Relaxed surfaces of Mg2Pd5Te (Pbam)

Miller indices refer to the conventional cell with roughly a = 5.7 Å, b = 11.2 Å, c = 4.2 Å. A slab's termination, or an adsorbate's site, needn't be the most stable one. Unless it was free, the lattice is the bulk crystal's, which may come from another functional.

A (010) slab (8 Mg, 20 Pd and 4 Te atoms), relaxed in RPBE:
32
Lattice="5.7189 0 0 0 8.5979 0 0 0 25.4866" pbc="T T F"
Te 3.128 6.448 7.189
Pd 0.261 6.448 7.489
Pd 4.027 0.046 8.512
Pd 4.027 4.253 8.512
Mg 1.118 0.104 8.749
Mg 1.118 4.195 8.749
Pd 2.447 6.448 9.828
Pd 2.565 2.149 9.903
Pd 5.392 2.149 9.925
Pd 5.332 6.448 10.125
Mg 3.851 0.008 11.131
Mg 3.851 4.291 11.131
Pd 1.153 4.307 11.51
Pd 1.153 8.59 11.51
Te 0.014 2.149 12.719
Pd 2.878 6.448 12.7
Pd 2.841 2.149 12.787
Te 5.705 6.448 12.767
Pd 4.566 0.008 13.976
Pd 4.566 4.291 13.976
Mg 1.868 4.307 14.355
Mg 1.868 8.59 14.355
Pd 0.387 2.149 15.361
Pd 0.327 6.448 15.562
Pd 3.154 6.448 15.584
Pd 3.272 2.149 15.659
Mg 4.601 4.403 16.737
Mg 4.601 8.494 16.737
Pd 1.692 4.345 16.975
Pd 1.692 8.552 16.975
Pd 5.458 2.149 17.998
Te 2.591 2.149 18.298

A (010) slab with O added as an adsorbate (8 Mg, 1 O, 20 Pd and 4 Te atoms), relaxed in RPBE with the first 22 atoms held:
33
Lattice="5.7189 0 0 0 8.5979 0 0 0 25.4866" pbc="T T F"
Te 3.128 6.448 5.939
Pd 0.261 6.448 6.239
Pd 4.027 0.046 7.262
Pd 4.027 4.253 7.262
Mg 1.118 0.104 7.499
Mg 1.118 4.195 7.499
Pd 2.447 6.448 8.578
Pd 2.565 2.149 8.653
Pd 5.392 2.149 8.675
Pd 5.332 6.448 8.875
Mg 3.851 0.008 9.881
Mg 3.851 4.291 9.881
Pd 1.153 4.307 10.26
Pd 1.153 8.59 10.26
Pd 2.878 6.448 11.45
Te 0.014 2.149 11.469
Pd 2.841 2.149 11.537
Te 5.705 6.448 11.517
Pd 4.566 0.008 12.726
Pd 4.566 4.291 12.726
Mg 1.868 4.307 13.105
Mg 1.868 8.59 13.105
Pd 0.395 2.149 14.114
Pd 3.17 6.448 14.239
Pd 0.454 6.448 14.339
Pd 3.312 2.149 14.407
Pd 1.748 0.06 15.728
Pd 1.748 4.239 15.728
Mg 4.613 4.483 15.656
Mg 4.613 8.414 15.656
O 4.643 6.448 15.949
Pd 5.517 2.149 16.773
Te 2.758 2.149 17.1

A (010) slab with O added as an adsorbate (8 Mg, 1 O, 20 Pd and 4 Te atoms), relaxed in RPBE with the first 22 atoms held:
33
Lattice="5.7189 0 0 0 8.5979 0 0 0 25.4866" pbc="T T F"
Te 3.128 6.448 5.939
Pd 0.261 6.448 6.239
Pd 4.027 0.046 7.262
Pd 4.027 4.253 7.262
Mg 1.118 0.104 7.499
Mg 1.118 4.195 7.499
Pd 2.447 6.448 8.578
Pd 2.565 2.149 8.653
Pd 5.392 2.149 8.675
Pd 5.332 6.448 8.875
Mg 3.851 0.008 9.881
Mg 3.851 4.291 9.881
Pd 1.153 4.307 10.26
Pd 1.153 8.59 10.26
Pd 2.878 6.448 11.45
Te 0.014 2.149 11.469
Pd 2.841 2.149 11.537
Te 5.705 6.448 11.517
Pd 4.566 0.008 12.726
Pd 4.566 4.291 12.726
Mg 1.868 4.307 13.105
Mg 1.868 8.59 13.105
Pd 0.377 2.156 14.109
Pd 0.307 6.435 14.271
Pd 3.153 6.424 14.272
Pd 3.258 2.112 14.403
Mg 4.611 4.395 15.477
Mg 4.485 8.5 15.596
Pd 1.737 4.277 15.721
Pd 1.679 0.027 15.804
O 0.151 7.227 16.215
Pd 5.503 2.23 16.78
Te 2.728 2.159 17.069

A (010) slab with CO added as an adsorbate (1 C, 8 Mg, 1 O, 20 Pd and 4 Te atoms), relaxed in RPBE with the first 22 atoms held:
34
Lattice="5.7189 0 0 0 8.5979 0 0 0 25.4866" pbc="T T F"
Te 3.128 6.448 5.939
Pd 0.261 6.448 6.239
Pd 4.027 0.046 7.262
Pd 4.027 4.253 7.262
Mg 1.118 0.104 7.499
Mg 1.118 4.195 7.499
Pd 2.447 6.448 8.578
Pd 2.565 2.149 8.653
Pd 5.392 2.149 8.675
Pd 5.332 6.448 8.875
Mg 3.851 0.008 9.881
Mg 3.851 4.291 9.881
Pd 1.153 4.307 10.26
Pd 1.153 8.59 10.26
Pd 2.878 6.448 11.45
Te 0.014 2.149 11.469
Pd 2.841 2.149 11.537
Te 5.705 6.448 11.517
Pd 4.566 0.008 12.726
Pd 4.566 4.291 12.726
Mg 1.868 4.307 13.105
Mg 1.868 8.59 13.105
Pd 0.363 2.158 14.128
Pd 3.242 2.169 14.349
Pd 3.168 6.474 14.506
Pd 0.339 6.487 14.575
Mg 4.599 0.053 15.496
Mg 4.596 4.302 15.477
Pd 1.69 0.181 15.736
Pd 1.691 4.257 15.729
C 1.795 6.27 16.145
Pd 5.573 2.198 16.848
Te 2.788 2.212 17.152
O 1.832 6.663 17.286

A (010) slab with CO added as an adsorbate (1 C, 8 Mg, 1 O, 20 Pd and 4 Te atoms), relaxed in RPBE with the first 22 atoms held:
34
Lattice="5.7189 0 0 0 8.5979 0 0 0 25.4866" pbc="T T F"
Te 3.128 6.448 5.939
Pd 0.261 6.448 6.239
Pd 4.027 0.046 7.262
Pd 4.027 4.253 7.262
Mg 1.118 0.104 7.499
Mg 1.118 4.195 7.499
Pd 2.447 6.448 8.578
Pd 2.565 2.149 8.653
Pd 5.392 2.149 8.675
Pd 5.332 6.448 8.875
Mg 3.851 0.008 9.881
Mg 3.851 4.291 9.881
Pd 1.153 4.307 10.26
Pd 1.153 8.59 10.26
Pd 2.878 6.448 11.45
Te 0.014 2.149 11.469
Pd 2.841 2.149 11.537
Te 5.705 6.448 11.517
Pd 4.566 0.008 12.726
Pd 4.566 4.291 12.726
Mg 1.868 4.307 13.105
Mg 1.868 8.59 13.105
Pd 0.357 2.149 14.128
Pd 3.229 2.149 14.356
Pd 3.157 6.448 14.508
Pd 0.302 6.448 14.562
Mg 4.587 0.029 15.486
Mg 4.587 4.27 15.486
Pd 1.682 0.059 15.725
Pd 1.682 4.239 15.725
C 1.762 6.448 16.135
Pd 5.581 2.149 16.841
Te 2.758 2.149 17.123
O 1.788 6.448 17.342

A (010) slab with CO added as an adsorbate (1 C, 8 Mg, 1 O, 20 Pd and 4 Te atoms), relaxed in RPBE with the first 22 atoms held:
34
Lattice="5.7189 0 0 0 8.5979 0 0 0 25.4866" pbc="T T F"
Te 3.128 6.448 5.939
Pd 0.261 6.448 6.239
Pd 4.027 0.046 7.262
Pd 4.027 4.253 7.262
Mg 1.118 0.104 7.499
Mg 1.118 4.195 7.499
Pd 2.447 6.448 8.578
Pd 2.565 2.149 8.653
Pd 5.392 2.149 8.675
Pd 5.332 6.448 8.875
Mg 3.851 0.008 9.881
Mg 3.851 4.291 9.881
Pd 1.153 4.307 10.26
Pd 1.153 8.59 10.26
Pd 2.878 6.448 11.45
Te 0.014 2.149 11.469
Pd 2.841 2.149 11.537
Te 5.705 6.448 11.517
Pd 4.566 0.008 12.726
Pd 4.566 4.291 12.726
Mg 1.868 4.307 13.105
Mg 1.868 8.59 13.105
Pd 0.354 2.152 14.124
Pd 3.202 6.474 14.345
Pd 3.221 2.188 14.363
Pd 0.334 6.47 14.619
Mg 4.561 0.03 15.486
Mg 4.542 4.297 15.466
Pd 1.707 0.118 15.724
Pd 1.682 4.284 15.778
C 1.014 6.029 16.505
Pd 5.543 2.167 16.825
Te 2.741 2.177 17.138
O 0.912 6.477 17.599

A (010) slab with CO added as an adsorbate (1 C, 8 Mg, 1 O, 20 Pd and 4 Te atoms), relaxed in RPBE with the first 22 atoms held:
34
Lattice="5.7189 0 0 0 8.5979 0 0 0 25.4866" pbc="T T F"
Te 3.128 6.448 5.939
Pd 0.261 6.448 6.239
Pd 4.027 0.046 7.262
Pd 4.027 4.253 7.262
Mg 1.118 0.104 7.499
Mg 1.118 4.195 7.499
Pd 2.447 6.448 8.578
Pd 2.565 2.149 8.653
Pd 5.392 2.149 8.675
Pd 5.332 6.448 8.875
Mg 3.851 0.008 9.881
Mg 3.851 4.291 9.881
Pd 1.153 4.307 10.26
Pd 1.153 8.59 10.26
Pd 2.878 6.448 11.45
Te 0.014 2.149 11.469
Pd 2.841 2.149 11.537
Te 5.705 6.448 11.517
Pd 4.566 0.008 12.726
Pd 4.566 4.291 12.726
Mg 1.868 4.307 13.105
Mg 1.868 8.59 13.105
Pd 0.348 2.15 14.21
Pd 0.335 6.448 14.293
Pd 3.174 6.448 14.331
Pd 3.26 2.149 14.389
Mg 4.62 4.4 15.493
Mg 4.62 8.494 15.492
Pd 1.702 4.376 15.702
Pd 1.705 8.521 15.702
Pd 5.57 2.142 16.915
Te 2.576 2.152 16.963
C 5.364 2.117 18.859
O 5.287 2.096 20.01

A (010) slab with O added as an adsorbate (16 Mg, 1 O, 40 Pd and 8 Te atoms), relaxed in r2SCAN with the first 36 atoms held:
65
Lattice="5.6309 8.373 0 -5.6309 8.373 0 0 0 25.3221" pbc="T T F"
Te -0.228 6.28 5.94
Te -0.228 14.653 5.94
Pd -3.053 6.28 6.246
Pd 2.578 6.28 6.246
Pd -1.179 4.146 7.275
Pd -1.179 8.413 7.275
Pd 4.451 8.413 7.275
Pd -1.179 12.519 7.275
Mg 1.682 4.064 7.44
Mg -3.949 8.495 7.44
Mg 1.682 8.495 7.44
Mg 1.682 12.437 7.44
Pd 0.259 2.093 8.615
Pd 0.382 6.28 8.562
Pd -2.524 10.466 8.644
Pd 0.259 10.466 8.615
Pd 3.106 10.466 8.644
Pd 0.382 14.653 8.562
Pd -2.466 6.28 8.83
Pd 3.165 6.28 8.83
Mg -0.997 4.187 9.837
Mg -0.997 8.372 9.837
Mg 4.634 8.372 9.837
Mg -0.997 12.56 9.837
Pd 1.651 4.187 10.166
Pd -3.98 8.372 10.166
Pd 1.651 8.372 10.166
Pd 1.651 12.56 10.166
Pd 0.004 2.093 11.438
Te -2.805 6.28 11.431
Pd -0.004 6.28 11.384
Te 2.826 6.28 11.431
Te -2.826 10.466 11.391
Pd 0.004 10.466 11.438
Te 2.805 10.466 11.391
Pd -0.004 14.653 11.384
Pd -1.68 4.172 12.649
Pd -1.68 8.388 12.649
Pd 3.923 8.375 12.7
Pd -1.708 12.557 12.7
Mg 0.964 4.186 12.985
Mg -4.672 8.354 12.974
Mg 0.964 8.374 12.985
Mg 0.959 12.578 12.974
Pd -3.225 10.462 13.99
Pd 2.405 10.471 13.99
Pd -0.29 14.653 14.145
Pd -3.148 6.28 14.161
Pd -0.357 6.28 14.177
Pd 2.351 6.28 14.192
Pd -0.447 2.053 14.262
Pd -0.447 10.507 14.262
Mg -1.747 4.299 15.375
Mg -1.747 8.26 15.375
Pd -4.465 8.348 15.539
Pd 1.166 12.584 15.539
Pd 1.023 4.176 15.551
Mg 3.885 8.19 15.57
Pd 1.023 8.384 15.551
Mg -1.745 12.742 15.57
O 3.88 6.28 15.823
Pd -2.664 10.462 16.586
Pd 2.967 10.47 16.586
Te 0.12 2.039 16.902
Te 0.12 10.521 16.902

A (010) slab with OH added as an adsorbate (1 H, 16 Mg, 1 O, 40 Pd and 8 Te atoms), relaxed in r2SCAN with the first 36 atoms held:
66
Lattice="5.6309 8.373 0 -5.6309 8.373 0 0 0 25.3221" pbc="T T F"
Te -0.228 6.28 5.94
Te -0.228 14.653 5.94
Pd -3.053 6.28 6.246
Pd 2.578 6.28 6.246
Pd -1.179 4.146 7.275
Pd -1.179 8.413 7.275
Pd 4.451 8.413 7.275
Pd -1.179 12.519 7.275
Mg 1.682 4.064 7.44
Mg -3.949 8.495 7.44
Mg 1.682 8.495 7.44
Mg 1.682 12.437 7.44
Pd 0.259 2.093 8.615
Pd 0.382 6.28 8.562
Pd -2.524 10.466 8.644
Pd 0.259 10.466 8.615
Pd 3.106 10.466 8.644
Pd 0.382 14.653 8.562
Pd -2.466 6.28 8.83
Pd 3.165 6.28 8.83
Mg -0.997 4.187 9.837
Mg -0.997 8.372 9.837
Mg 4.634 8.372 9.837
Mg -0.997 12.56 9.837
Pd 1.651 4.187 10.166
Pd -3.98 8.372 10.166
Pd 1.651 8.372 10.166
Pd 1.651 12.56 10.166
Pd 0.004 2.093 11.438
Te -2.805 6.28 11.431
Pd -0.004 6.28 11.384
Te 2.826 6.28 11.431
Te -2.826 10.466 11.391
Pd 0.004 10.466 11.438
Te 2.805 10.466 11.391
Pd -0.004 14.653 11.384
Pd -1.684 4.195 12.74
Pd -1.684 8.364 12.74
Pd 3.967 8.385 12.655
Pd -1.664 12.547 12.655
Mg 0.983 4.176 12.968
Mg -4.669 8.4 12.98
Mg 0.983 8.383 12.968
Mg 0.962 12.532 12.98
Pd -3.202 10.465 13.974
Pd 2.429 10.468 13.974
Pd -3.182 6.28 14.095
Pd -0.222 6.28 14.136
Pd 2.546 6.28 14.159
Pd -0.284 14.653 14.205
Pd -0.434 2.152 14.287
Pd -0.434 10.408 14.287
Mg 3.953 8.269 15.381
Mg -1.678 12.664 15.381
Pd 1.223 4.23 15.528
Pd -4.477 8.338 15.527
Pd 1.223 8.329 15.528
Pd 1.154 12.594 15.527
Mg -1.715 4.655 15.762
Mg -1.715 7.905 15.762
Pd -2.54 10.389 16.523
Pd 3.091 10.544 16.523
O -1.378 6.28 16.849
Te 0.256 2.124 16.867
Te 0.256 10.435 16.867
H -0.638 6.28 17.462

A (010) slab with OH added as an adsorbate (1 H, 16 Mg, 1 O, 40 Pd and 8 Te atoms), relaxed in r2SCAN with the first 36 atoms held:
66
Lattice="5.6309 8.373 0 -5.6309 8.373 0 0 0 25.3221" pbc="T T F"
Te -0.228 6.28 5.94
Te -0.228 14.653 5.94
Pd -3.053 6.28 6.246
Pd 2.578 6.28 6.246
Pd -1.179 4.146 7.275
Pd -1.179 8.413 7.275
Pd 4.451 8.413 7.275
Pd -1.179 12.519 7.275
Mg 1.682 4.064 7.44
Mg -3.949 8.495 7.44
Mg 1.682 8.495 7.44
Mg 1.682 12.437 7.44
Pd 0.259 2.093 8.615
Pd 0.382 6.28 8.562
Pd -2.524 10.466 8.644
Pd 0.259 10.466 8.615
Pd 3.106 10.466 8.644
Pd 0.382 14.653 8.562
Pd -2.466 6.28 8.83
Pd 3.165 6.28 8.83
Mg -0.997 4.187 9.837
Mg -0.997 8.372 9.837
Mg 4.634 8.372 9.837
Mg -0.997 12.56 9.837
Pd 1.651 4.187 10.166
Pd -3.98 8.372 10.166
Pd 1.651 8.372 10.166
Pd 1.651 12.56 10.166
Pd 0.004 2.093 11.438
Te -2.805 6.28 11.431
Pd -0.004 6.28 11.384
Te 2.826 6.28 11.431
Te -2.826 10.466 11.391
Pd 0.004 10.466 11.438
Te 2.805 10.466 11.391
Pd -0.004 14.653 11.384
Pd -1.646 4.186 12.66
Pd -1.67 8.368 12.717
Pd 3.972 8.372 12.651
Pd -1.656 12.563 12.665
Mg 0.998 4.184 12.982
Mg -4.639 8.376 13.015
Mg 0.981 8.38 12.987
Mg 0.982 12.554 12.987
Pd -3.19 10.483 13.984
Pd 2.447 10.475 13.983
Pd -3.148 6.283 14.147
Pd -0.389 2.083 14.241
Pd -0.26 6.264 14.197
Pd 2.513 6.289 14.17
Pd -0.286 14.654 14.198
Pd -0.419 10.449 14.286
Mg -1.711 4.327 15.371
Mg 3.94 8.272 15.379
Mg -1.697 12.697 15.407
Mg -1.593 8.125 15.536
Pd 1.188 8.341 15.542
Pd 1.159 12.628 15.541
Pd 1.178 4.243 15.554
Pd -4.557 8.358 15.599
Pd 2.987 10.51 16.58
Pd -2.709 10.579 16.586
Te 0.083 2.186 16.875
Te 0.239 10.507 16.872
O -2.649 8.288 17.098
H -2.856 7.956 17.97

A (010) slab (16 Mg, 40 Pd and 8 Te atoms), relaxed in r2SCAN with the first 36 atoms held:
64
Lattice="5.6309 8.373 0 -5.6309 8.373 0 0 0 25.3221" pbc="T T F"
Te -0.228 6.28 5.94
Te -0.228 14.653 5.94
Pd -3.053 6.28 6.246
Pd 2.578 6.28 6.246
Pd -1.179 4.146 7.275
Pd -1.179 8.413 7.275
Pd 4.451 8.413 7.275
Pd -1.179 12.519 7.275
Mg 1.682 4.064 7.44
Mg -3.949 8.495 7.44
Mg 1.682 8.495 7.44
Mg 1.682 12.437 7.44
Pd 0.259 2.093 8.615
Pd 0.382 6.28 8.562
Pd -2.524 10.466 8.644
Pd 0.259 10.466 8.615
Pd 3.106 10.466 8.644
Pd 0.382 14.653 8.562
Pd -2.466 6.28 8.83
Pd 3.165 6.28 8.83
Mg -0.997 4.187 9.837
Mg -0.997 8.372 9.837
Mg 4.634 8.372 9.837
Mg -0.997 12.56 9.837
Pd 1.651 4.187 10.166
Pd -3.98 8.372 10.166
Pd 1.651 8.372 10.166
Pd 1.651 12.56 10.166
Pd 0.004 2.093 11.438
Te -2.805 6.28 11.431
Pd -0.004 6.28 11.384
Te 2.826 6.28 11.431
Te -2.826 10.466 11.391
Pd 0.004 10.466 11.438
Te 2.805 10.466 11.391
Pd -0.004 14.653 11.384
Pd -1.654 4.187 12.663
Pd -1.654 8.372 12.663
Pd 3.979 8.375 12.658
Pd -1.652 12.558 12.658
Mg 0.997 4.184 12.984
Mg -4.635 8.375 12.983
Mg 0.997 8.375 12.984
Mg 0.996 12.557 12.983
Pd -3.17 10.464 13.99
Pd 2.461 10.468 13.99
Pd -3.111 6.28 14.174
Pd -0.262 6.28 14.203
Pd 2.521 6.28 14.174
Pd -0.261 14.653 14.204
Pd -0.39 2.097 14.263
Pd -0.39 10.463 14.263
Mg -1.686 4.311 15.388
Mg -1.686 8.249 15.388
Mg 3.946 8.249 15.38
Mg -1.685 12.684 15.38
Pd 1.176 4.229 15.547
Pd -4.456 8.333 15.545
Pd 1.176 8.33 15.547
Pd 1.175 12.6 15.545
Pd -2.583 10.468 16.571
Pd 3.048 10.464 16.571
Te 0.232 2.093 16.882
Te 0.232 10.467 16.882

A (010) slab with H added as an adsorbate (1 H, 16 Mg, 40 Pd and 8 Te atoms), relaxed in r2SCAN with the first 36 atoms held:
65
Lattice="5.6309 8.373 0 -5.6309 8.373 0 0 0 25.3221" pbc="T T F"
Te -0.228 6.28 5.94
Te -0.228 14.653 5.94
Pd -3.053 6.28 6.246
Pd 2.578 6.28 6.246
Pd -1.179 4.146 7.275
Pd -1.179 8.413 7.275
Pd 4.451 8.413 7.275
Pd -1.179 12.519 7.275
Mg 1.682 4.064 7.44
Mg -3.949 8.495 7.44
Mg 1.682 8.495 7.44
Mg 1.682 12.437 7.44
Pd 0.259 2.093 8.615
Pd 0.382 6.28 8.562
Pd -2.524 10.466 8.644
Pd 0.259 10.466 8.615
Pd 3.106 10.466 8.644
Pd 0.382 14.653 8.562
Pd -2.466 6.28 8.83
Pd 3.165 6.28 8.83
Mg -0.997 4.187 9.837
Mg -0.997 8.372 9.837
Mg 4.634 8.372 9.837
Mg -0.997 12.56 9.837
Pd 1.651 4.187 10.166
Pd -3.98 8.372 10.166
Pd 1.651 8.372 10.166
Pd 1.651 12.56 10.166
Pd 0.004 2.093 11.438
Te -2.805 6.28 11.431
Pd -0.004 6.28 11.384
Te 2.826 6.28 11.431
Te -2.826 10.466 11.391
Pd 0.004 10.466 11.438
Te 2.805 10.466 11.391
Pd -0.004 14.653 11.384
Pd -1.649 4.19 12.668
Pd -1.65 8.37 12.669
Pd 3.987 8.37 12.658
Pd -1.644 12.563 12.658
Mg 1.004 4.181 12.987
Mg -4.626 8.38 12.984
Mg 1.004 8.379 12.987
Mg 1.005 12.553 12.985
Pd -3.156 10.461 13.996
Pd 2.475 10.473 13.996
Pd -3.06 6.281 14.214
Pd -0.236 6.28 14.21
Pd 2.533 6.28 14.177
Pd -0.273 14.654 14.216
Pd -0.368 2.082 14.262
Pd -0.368 10.478 14.261
Mg -1.638 4.285 15.381
Mg -1.638 8.276 15.382
Mg 3.937 8.271 15.378
Mg -1.694 12.663 15.378
H 1.163 14.645 15.392
Pd 1.192 4.225 15.551
Pd -4.442 8.312 15.572
Pd 1.193 8.335 15.551
Pd 1.19 12.625 15.574
Pd -2.574 10.452 16.583
Pd 3.057 10.482 16.582
Te 0.262 2.081 16.888
Te 0.263 10.48 16.888

A (010) slab with S added as an adsorbate (16 Mg, 40 Pd, 1 S and 8 Te atoms), relaxed in r2SCAN with the first 36 atoms held:
65
Lattice="5.6309 8.373 0 -5.6309 8.373 0 0 0 25.3221" pbc="T T F"
Te -0.228 6.28 5.94
Te -0.228 14.653 5.94
Pd -3.053 6.28 6.246
Pd 2.578 6.28 6.246
Pd -1.179 4.146 7.275
Pd -1.179 8.413 7.275
Pd 4.451 8.413 7.275
Pd -1.179 12.519 7.275
Mg 1.682 4.064 7.44
Mg -3.949 8.495 7.44
Mg 1.682 8.495 7.44
Mg 1.682 12.437 7.44
Pd 0.259 2.093 8.615
Pd 0.382 6.28 8.562
Pd -2.524 10.466 8.644
Pd 0.259 10.466 8.615
Pd 3.106 10.466 8.644
Pd 0.382 14.653 8.562
Pd -2.466 6.28 8.83
Pd 3.165 6.28 8.83
Mg -0.997 4.187 9.837
Mg -0.997 8.372 9.837
Mg 4.634 8.372 9.837
Mg -0.997 12.56 9.837
Pd 1.651 4.187 10.166
Pd -3.98 8.372 10.166
Pd 1.651 8.372 10.166
Pd 1.651 12.56 10.166
Pd 0.004 2.093 11.438
Te -2.805 6.28 11.431
Pd -0.004 6.28 11.384
Te 2.826 6.28 11.431
Te -2.826 10.466 11.391
Pd 0.004 10.466 11.438
Te 2.805 10.466 11.391
Pd -0.004 14.653 11.384
Pd -1.658 4.188 12.662
Pd -1.658 8.371 12.662
Pd 4.003 8.384 12.675
Pd -1.628 12.548 12.675
Mg 0.979 4.169 13.001
Mg -4.621 8.386 12.991
Mg 0.979 8.39 13.001
Mg 1.01 12.546 12.991
Pd 2.466 10.45 13.999
Pd -3.165 10.483 13.999
Pd 2.507 6.28 14.053
Pd -3.124 6.28 14.205
Pd -0.325 6.28 14.182
Pd -0.235 14.653 14.186
Pd -0.371 2.135 14.28
Pd -0.371 10.424 14.28
Mg -1.729 4.291 15.382
Mg 3.972 8.223 15.435
Mg -1.729 8.268 15.382
Mg -1.659 12.71 15.435
Pd 1.144 4.261 15.639
Pd 1.144 8.298 15.639
Pd -4.472 8.354 15.559
Pd 1.159 12.579 15.559
S 2.253 6.28 16.39
Pd -2.623 10.473 16.596
Pd 3.008 10.459 16.596
Te 0.163 2.082 16.903
Te 0.163 10.477 16.903
